Relaxed crystal structures

K3Cu(CN)4 (R3c), relaxed in r2SCAN+rVV10:
{"group": "R3c", "cell": {"a": 9.49, "c": 16.957}, "sites": [["Cu", "6a", 0, 0, 0], ["C", "6a", 0, 0, 0.1149], ["N", "6a", 0, 0, 0.184], ["C", "18b", 0.1863, -0.01, -0.0372], ["N", "18b", 0.2952, -0.0284, -0.055], ["K", "18b", 0.375, 0.0863, 0.1114]]}

K5(CN2)2Br (I4/mmm), relaxed in r2SCAN+rVV10:
{"group": "I4/mmm", "cell": {"a": 7.939, "c": 7.465}, "sites": [["K", "2a", 0, 0, 0], ["K", "8f", 0.25, 0.25, 0.25], ["Br", "2b", 0, 0, 0.5], ["C", "4c", 0, 0.5, 0], ["N", "8i", 0.3441, 0, 0]]}

K5In(CN2)3 (P1), relaxed in r2SCAN+rVV10:
{"group": "P1", "cell": {"a": 6.341, "b": 5.935, "c": 7.669, "alpha": 103.02, "beta": 79.16, "gamma": 80.07}, "sites": [["In", "1a", 0.873, 0.31, 0.478], ["K", "1a", 0.1116, 0.7101, 0.1742], ["K", "1a", 0.4792, 1.0347, 0.8004], ["K", "1a", 0.0832, 0.8651, 0.6365], ["K", "1a", 0.443, 0.196, 0.2956], ["K", "1a", 0.738, 0.546, 0.9543], ["C", "1a", -0.0513, 0.1286, 0.0622], ["C", "1a", 0.2566, 0.4645, 0.7333], ["C", "1a", 0.6196, 0.7049, 0.4012], ["N", "1a", 0.0831, 0.2198, 0.1362], ["N", "1a", 0.3624, 0.5821, 0.8192], ["N", "1a", 0.7762, 0.6931, 0.4782], ["N", "1a", 0.8136, 1.0368, 0.9929], ["N", "1a", 0.1492, 0.3427, 0.6464], ["N", "1a", 0.466, 0.7157, 0.3258]]}

Cs5In(CN2)3 (P1), relaxed in r2SCAN:
{"group": "P1", "cell": {"a": 7.547, "b": 6.46, "c": 8.111, "alpha": 102.56, "beta": 95.75, "gamma": 81.24}, "sites": [["In", "1a", 0.873, 0.31, 0.478], ["Cs", "1a", 0.0695, 0.702, 0.2307], ["Cs", "1a", 0.5066, 0.0274, 0.6685], ["Cs", "1a", 0.0349, 0.882, 0.7456], ["Cs", "1a", 0.3827, 0.1976, 0.2261], ["Cs", "1a", 0.6402, 0.5387, 0.9668], ["C", "1a", 0.8384, 0.1112, 0.0984], ["C", "1a", 0.1984, 0.4028, 0.725], ["C", "1a", 0.6248, 0.6785, 0.3801], ["N", "1a", -0.0559, 0.217, 0.1969], ["N", "1a", 0.2404, 0.4326, 0.8771], ["N", "1a", 0.7756, 0.6559, 0.4568], ["N", "1a", 0.737, 0.0057, -0.002], ["N", "1a", 0.1614, 0.3728, 0.5687], ["N", "1a", 0.4747, 0.7098, 0.3105]]}

K5Tl(CN2)3 (P1), relaxed in r2SCAN:
{"group": "P1", "cell": {"a": 6.287, "b": 5.885, "c": 8.057, "alpha": 102.81, "beta": 77.18, "gamma": 79.47}, "sites": [["Tl", "1a", 0.86, 0.29, 0.478], ["K", "1a", 0.1475, 0.6437, 0.1437], ["K", "1a", 0.4981, -0.029, 0.802], ["K", "1a", 0.1108, 0.8067, 0.6155], ["K", "1a", 0.4525, 0.1395, 0.2797], ["K", "1a", 0.7753, 0.4782, 0.9466], ["C", "1a", 0.9725, 0.0596, 0.0409], ["C", "1a", 0.3033, 0.396, 0.7167], ["C", "1a", 0.6322, 0.6849, 0.3763], ["N", "1a", 0.1069, 0.1533, 0.106], ["N", "1a", 0.4247, 0.5025, 0.788], ["N", "1a", 0.781, 0.7197, 0.4512], ["N", "1a", 0.8379, -0.0343, 0.9769], ["N", "1a", 0.183, 0.2846, 0.6456], ["N", "1a", 0.4861, 0.6475, 0.3021]]}

K19InSn(CN2)11 (P1), relaxed in r2SCAN+rVV10:
{"group": "P1", "cell": {"a": 8.353, "b": 10.718, "c": 11.83, "alpha": 82.55, "beta": 109.41, "gamma": 83.06}, "sites": [["In", "1a", -0.002, 0.1442, 0.2163], ["Sn", "1a", 0.0984, 0.6677, 0.5789], ["K", "1a", 0.1341, 0.2151, 0.9447], ["K", "1a", 0.217, 0.7734, 0.2975], ["K", "1a", 0.3141, 0.3129, 0.6709], ["K", "1a", 0.3985, 0.8612, 0.0376], ["K", "1a", 0.4763, 0.4149, 0.4058], ["K", "1a", 0.5835, 0.9541, 0.7697], ["K", "1a", 0.6806, 0.4688, 0.1101], ["K", "1a", 0.778, 0.0394, 0.4862], ["K", "1a", 0.6712, 0.5947, 0.7199], ["K", "1a", 0.0434, 0.8537, 0.802], ["K", "1a", 0.1327, 0.4256, 0.1424], ["K", "1a", 0.2403, 0.9584, 0.5317], ["K", "1a", 0.2992, 0.5004, 0.9062], ["K", "1a", 0.4336, 0.0465, 0.2633], ["K", "1a", 0.6068, 0.1395, 0.9996], ["K", "1a", 0.6957, 0.6868, 0.357], ["K", "1a", 0.7753, 0.2267, 0.7196], ["K", "1a", 0.8582, 0.7567, 0.0566], ["K", "1a", 0.9489, 0.3122, 0.4324], ["C", "1a", 1.007, -0.0015, 0.0188], ["C", "1a", 0.0856, 0.5476, 0.3743], ["C", "1a", 0.1831, 0.0874, 0.7412], ["C", "1a", 0.2945, 0.6405, 0.1124], ["C", "1a", 0.366, 0.1764, 0.4664], ["C", "1a", 0.4289, 0.71, 0.8119], ["C", "1a", 0.5245, 0.2755, 0.1983], ["C", "1a", 0.6181, 0.8346, 0.5472], ["C", "1a", 0.7274, 0.3827, 0.893], ["C", "1a", 0.8309, 0.9347, 0.2615], ["C", "1a", 0.9211, 0.4741, 0.6262], ["N", "1a", 0.1341, -0.0057, 0.1123], ["N", "1a", 0.2032, 0.5382, 0.4759], ["N", "1a", 0.3128, 0.0589, 0.8348], ["N", "1a", 0.4263, 0.6056, 0.2039], ["N", "1a", 0.4912, 0.1566, 0.5614], ["N", "1a", 0.5414, 0.7058, 0.9093], ["N", "1a", 0.6421, 0.2568, 0.2977], ["N", "1a", 0.741, 0.8274, 0.6427], ["N", "1a", 0.8756, 0.4037, 0.9342], ["N", "1a", 0.9653, 0.9636, 0.3298], ["N", "1a", 0.0624, 0.501, 0.6884], ["N", "1a", 0.8812, 0.0076, 0.9256], ["N", "1a", 0.9708, 0.5583, 0.2762], ["N", "1a", 0.0535, 0.1174, 0.6475], ["N", "1a", 0.1632, 0.6777, 0.0212], ["N", "1a", 0.238, 0.1985, 0.371], ["N", "1a", 0.3182, 0.7161, 0.7091], ["N", "1a", 0.407, 0.2913, 0.098], ["N", "1a", 0.4968, 0.8438, 0.4502], ["N", "1a", 0.5768, 0.366, 0.8465], ["N", "1a", 0.6983, 0.9078, 0.1938], ["N", "1a", 0.784, 0.4503, 0.5653]]}

Cs3K2In(CN2)3 (P1), relaxed in r2SCAN+rVV10:
{"group": "P1", "cell": {"a": 7.317, "b": 6.211, "c": 7.684, "alpha": 103.65, "beta": 94.76, "gamma": 81.91}, "sites": [["In", "1a", 0.873, 0.31, 0.478], ["Cs", "1a", 0.0842, 0.6879, 0.2024], ["K", "1a", 0.558, 0.0275, 0.6643], ["Cs", "1a", 0.0927, 0.8767, 0.7317], ["Cs", "1a", 0.401, 0.18, 0.2118], ["K", "1a", 0.6502, 0.5325, 0.9801], ["C", "1a", 0.833, 0.083, 0.0696], ["C", "1a", 0.2414, 0.3653, 0.7073], ["C", "1a", 0.6427, 0.6871, 0.3823], ["N", "1a", 0.9253, 0.2192, 0.1716], ["N", "1a", 0.3096, 0.3901, 0.8606], ["N", "1a", 0.7988, 0.6704, 0.4594], ["N", "1a", 0.747, 0.9454, 0.9666], ["N", "1a", 0.1776, 0.3382, 0.5496], ["N", "1a", 0.487, 0.7122, 0.3134]]}

K4Ba(CN2)2S (I4/mmm), relaxed in r2SCAN:
{"group": "I4/mmm", "cell": {"a": 8.062, "c": 7.212}, "sites": [["Ba", "2a", 0, 0, 0], ["K", "8f", 0.25, 0.25, 0.25], ["S", "2b", 0, 0, 0.5], ["C", "4c", 0, 0.5, 0], ["N", "8i", 0.3466, 0, 0]]}

K4Ag(CN2)2Br (Immm), relaxed in r2SCAN+rVV10:
{"group": "Immm", "cell": {"a": 6.908, "b": 8.186, "c": 7.813}, "sites": [["Ag", "2a", 0, 0, 0], ["K", "8k", 0.25, 0.25, 0.25], ["Br", "2c", 0.5, 0.5, 0], ["C", "2b", 0, 0.5, 0.5], ["C", "2d", 0.5, 0, 0.5], ["N", "4e", 0.3212, 0, 0], ["N", "4g", 0, 0.349, 0]]}

K4BaO(CN2)2 (C2/m), relaxed in r2SCAN:
{"group": "C2/m", "cell": {"a": 5.662, "b": 5.607, "c": 13.821, "beta": 94.35}, "sites": [["Ba", "2a", 0, 0, 0], ["O", "2b", 0, 0.5, 0], ["K", "4i", 0.5396, 0, 0.1896], ["K", "4i", 0.7303, 0, 0.4168], ["C", "4i", 0.1316, 0, 0.2977], ["N", "4i", 0.0355, 0, 0.2146], ["N", "4i", 0.2295, 0, 0.3809]]}

K9BaO(CN2)4F (P2), relaxed in r2SCAN:
{"group": "P2", "cell": {"a": 5.719, "b": 5.64, "c": 13.713, "beta": 93.89}, "sites": [["K", "1a", 0, 0, 0], ["K", "2e", 0.0371, 0.5089, 0.1904], ["K", "2e", 0.2321, 0.5057, 0.4187], ["K", "2e", 0.2697, 0.0059, 0.5866], ["K", "2e", 0.465, 0.0059, 0.8144], ["Ba", "1c", 0.5, 0.5217, 0], ["C", "2e", 0.1332, 0.0073, 0.3016], ["C", "2e", 0.3715, 0.5049, 0.7058], ["O", "1c", 0.5, 0.939, 0], ["N", "2e", 0.03, 0.0089, 0.2197], ["N", "2e", 0.2356, 0.0056, 0.3843], ["N", "2e", 0.2708, 0.506, 0.6232], ["N", "2e", 0.4687, 0.5041, 0.7891], ["F", "1a", 0, 0.4964, 0]]}

K19BaO(CN2)8F3 (C2), relaxed in r2SCAN+rVV10:
{"group": "C2", "cell": {"a": 11.377, "b": 11.194, "c": 13.551, "beta": 93.51}, "sites": [["Ba", "2a", 0, 0.2692, 0], ["O", "2a", 0, 0.4803, 0], ["K", "2a", 0, 0.7358, 0], ["F", "2a", 0, 0.0025, 0], ["K", "4c", 0.2441, 0.5027, -0.0001], ["F", "4c", 0.24, 0.2506, -0.0003], ["K", "4c", 0.7651, 0.2536, 0.1891], ["K", "4c", 0.77, 0.7535, 0.1879], ["K", "4c", 0.866, 0.2532, 0.4176], ["K", "4c", 0.8656, 0.753, 0.416], ["K", "4c", 0.8849, 0.0029, 0.5855], ["K", "4c", 0.8842, 0.5033, 0.5849], ["K", "4c", 0.9831, 0.0003, 0.8146], ["K", "4c", 0.9823, 0.5065, 0.8117], ["C", "4c", 0.8164, 0.0037, 0.2985], ["C", "4c", 0.8144, 0.503, 0.2986], ["C", "4c", 0.9358, 0.2523, 0.7061], ["C", "4c", 0.9351, 0.7537, 0.7021], ["N", "4c", 0.7653, 0.0036, 0.2155], ["N", "4c", 0.761, 0.5036, 0.2166], ["N", "4c", 0.868, 0.0036, 0.3817], ["N", "4c", 0.868, 0.5026, 0.381], ["N", "4c", 0.8842, 0.2534, 0.6232], ["N", "4c", 0.8819, 0.7529, 0.6196], ["N", "4c", 0.9862, 0.2513, 0.7895], ["N", "4c", 0.9871, 0.7545, 0.7847]]}

K19BaO(CN2)8F3 (Cm), relaxed in r2SCAN+rVV10:
{"group": "Cm", "cell": {"a": 11.348, "b": 11.186, "c": 13.649, "beta": 93.53}, "sites": [["O", "2a", 0.0001, 0, 0.0109], ["F", "2a", 0.5009, 0, -0.0012], ["F", "4b", 0.2502, 0.25, -0.0015], ["K", "2a", 0.2477, 0, -0.0067], ["K", "2a", 0.7544, 0, -0.0062], ["K", "4b", 0.4999, 0.2523, -0.0074], ["Ba", "2a", 0.0188, 0, 0.1792], ["K", "2a", 0.5174, 0, 0.1829], ["K", "4b", 0.2672, 0.2506, 0.1825], ["K", "2a", 0.9847, 0, 0.8217], ["K", "2a", 0.4839, 0, 0.8139], ["K", "4b", 0.2335, 0.2502, 0.813], ["K", "2a", 0.1173, 0, 0.4237], ["K", "2a", 0.6141, 0, 0.4172], ["K", "4b", 0.3651, 0.2501, 0.4166], ["K", "2a", 0.8857, 0, 0.5907], ["K", "2a", 0.3845, 0, 0.5864], ["K", "4b", 0.1343, 0.2505, 0.5859], ["C", "2a", 0.8147, 0, 0.3017], ["C", "2a", 0.3153, 0, 0.2983], ["C", "4b", 0.0656, 0.2503, 0.2981], ["C", "2a", 0.1856, 0, 0.7033], ["C", "2a", 0.6836, 0, 0.7008], ["C", "4b", 0.4343, 0.2492, 0.7], ["N", "2a", 0.7648, 0, 0.2185], ["N", "2a", 0.2638, 0, 0.2156], ["N", "4b", 0.0132, 0.2503, 0.2158], ["N", "2a", 0.2386, 0, 0.7849], ["N", "2a", 0.7361, 0, 0.7827], ["N", "4b", 0.4871, 0.2491, 0.7818], ["N", "2a", 0.8674, 0, 0.3836], ["N", "2a", 0.3671, 0, 0.3804], ["N", "4b", 0.118, 0.2493, 0.3801], ["N", "2a", 0.133, 0, 0.6211], ["N", "2a", 0.6312, 0, 0.6185], ["N", "4b", 0.3813, 0.2493, 0.6179]]}
